Relaxed surfaces of Li2Sn2S3 (C2/m)

Miller indices refer to the conventional cell with roughly a = 13.0 Å, b = 4.1 Å, c = 6.4 Å, beta = 118.1°. A slab's termination, or an adsorbate's site, needn't be the most stable one. Unless it was free, the lattice is the bulk crystal's, which may come from another functional.

A (20-1) slab (6 Li, 9 S and 6 Sn atoms), relaxed in r2SCAN+rVV10:
21
Lattice="4.0745 0 0 2.0373 6.624 0 0 0 28.9608" pbc="T T F"
Li 2.037 5.089 7.194
S 4.075 3.919 7.548
Sn 2.037 1.838 8.016
S 4.075 0.05 8.911
Sn 4.075 4.926 9.915
S 2.037 2.823 10.393
Li 4.075 1.494 10.766
Li 2.037 1.922 12.665
S 4.075 0.607 13.042
Sn 4.075 5.157 13.526
S 2.037 3.402 14.48
Sn 4.075 1.647 15.434
S 4.075 6.197 15.919
Li 2.037 4.883 16.296
Li 4.075 5.31 18.195
S 2.037 3.981 18.567
Sn 4.075 1.878 19.045
S 2.037 0.13 20.05
Sn 2.037 4.966 20.945
S 4.075 2.885 21.412
Li 2.037 1.715 21.767

A (111) slab (8 Li, 12 S and 8 Sn atoms), relaxed in r2SCAN+rVV10 with the first 14 atoms held:
28
Lattice="6.7992 0 0 1.6534 7.3995 0 0 0 24.6247" pbc="T T F"
Li 7.72 7.331 10.103
S 5.114 2.131 10.644
Sn 3.845 4.789 10.665
S 1.483 0.15 10.831
Sn 0.775 2.91 10.997
S 6.305 5.568 11.018
Li 3.699 0.368 11.559
Li 4.846 2.448 13.066
S 3.893 4.648 13.607
Sn 2.624 7.306 13.628
S 7.061 2.666 13.794
S 3.431 0.685 13.981
Sn 6.353 5.426 13.959
Li 2.478 2.884 14.522
Li 2.086 4.849 7.283
S 7.992 7.087 7.731
Sn 5.222 2.23 7.89
S 4.276 5.086 7.979
Sn 1.996 0.258 8.195
S 0.76 3.145 8.255
Li 6.512 5.317 8.59
Li 3.686 4.898 16.035
Sn 6.548 2.558 16.43
S 2.638 7.07 16.37
S 5.922 5.129 16.645
Sn 3.323 0.586 16.735
S 2.206 3.129 16.894
Li 1.313 5.366 17.342

A (110) slab (8 Li, 12 S and 8 Sn atoms), relaxed in r2SCAN+rVV10:
28
Lattice="6.3941 0 0 -3.0564 6.0735 0 0 0 28.9421" pbc="T T F"
Sn 1.587 0.313 7.34
S 0.082 2.284 7.931
Li 4.161 2.623 7.932
S 3.426 4.709 8.567
Li 5.422 0.557 9.314
S 3.06 1.053 9.42
Sn 1.25 2.884 10.191
Sn -1.541 4.846 10.845
S 0.053 0.823 11.52
Li 4.01 1.171 11.734
S 3.444 3.327 12.534
Li 2.478 5.353 13.264
S 0.088 5.758 13.471
Sn 1.597 1.624 14.317
Sn -1.316 3.689 14.625
S 3.531 5.629 15.472
Li 1.141 6.034 15.678
S 3.232 1.986 16.408
Li 2.666 4.143 17.208
S 0.228 4.49 17.422
Sn 1.823 0.467 18.097
Sn -0.969 2.429 18.751
S 3.616 4.26 19.523
Li 1.253 4.756 19.628
S 3.25 0.605 20.375
Li 2.514 2.69 21.01
S 0.199 3.029 21.011
Sn -1.305 5 21.602

A (10-1) slab (8 Li, 12 S and 8 Sn atoms), relaxed in r2SCAN+rVV10:
28
Lattice="4.0745 0 0 0 11.4467 0 0 0 27.2416" pbc="T T F"
Sn 0 6.89 7.344
Li 2.037 3.377 7.998
S 2.037 5.661 8.647
S 0 8.858 8.779
S 0 2.523 8.907
Li 2.037 7.938 9.598
Sn 2.037 0.815 10.29
Sn 0 4.445 10.556
Li 0 9.083 11.12
S 2.037 2.954 11.903
S 0 11.277 11.986
S 2.037 8.119 12.133
Li 0 1.949 12.928
Sn 0 6.606 13.509
Sn 2.037 10.171 13.733
Li 2.037 3.381 14.313
S 0 8.658 15.109
S 0 2.377 15.338
S 2.037 5.5 15.256
Li 2.037 7.694 16.122
Sn 2.037 0.885 16.685
Sn 0 4.515 16.951
Li 0 8.84 17.643
S 2.037 2.807 18.335
S 2.037 7.919 18.463
S 0 11.116 18.595
Li 0 1.953 19.244
Sn 2.037 9.887 19.898
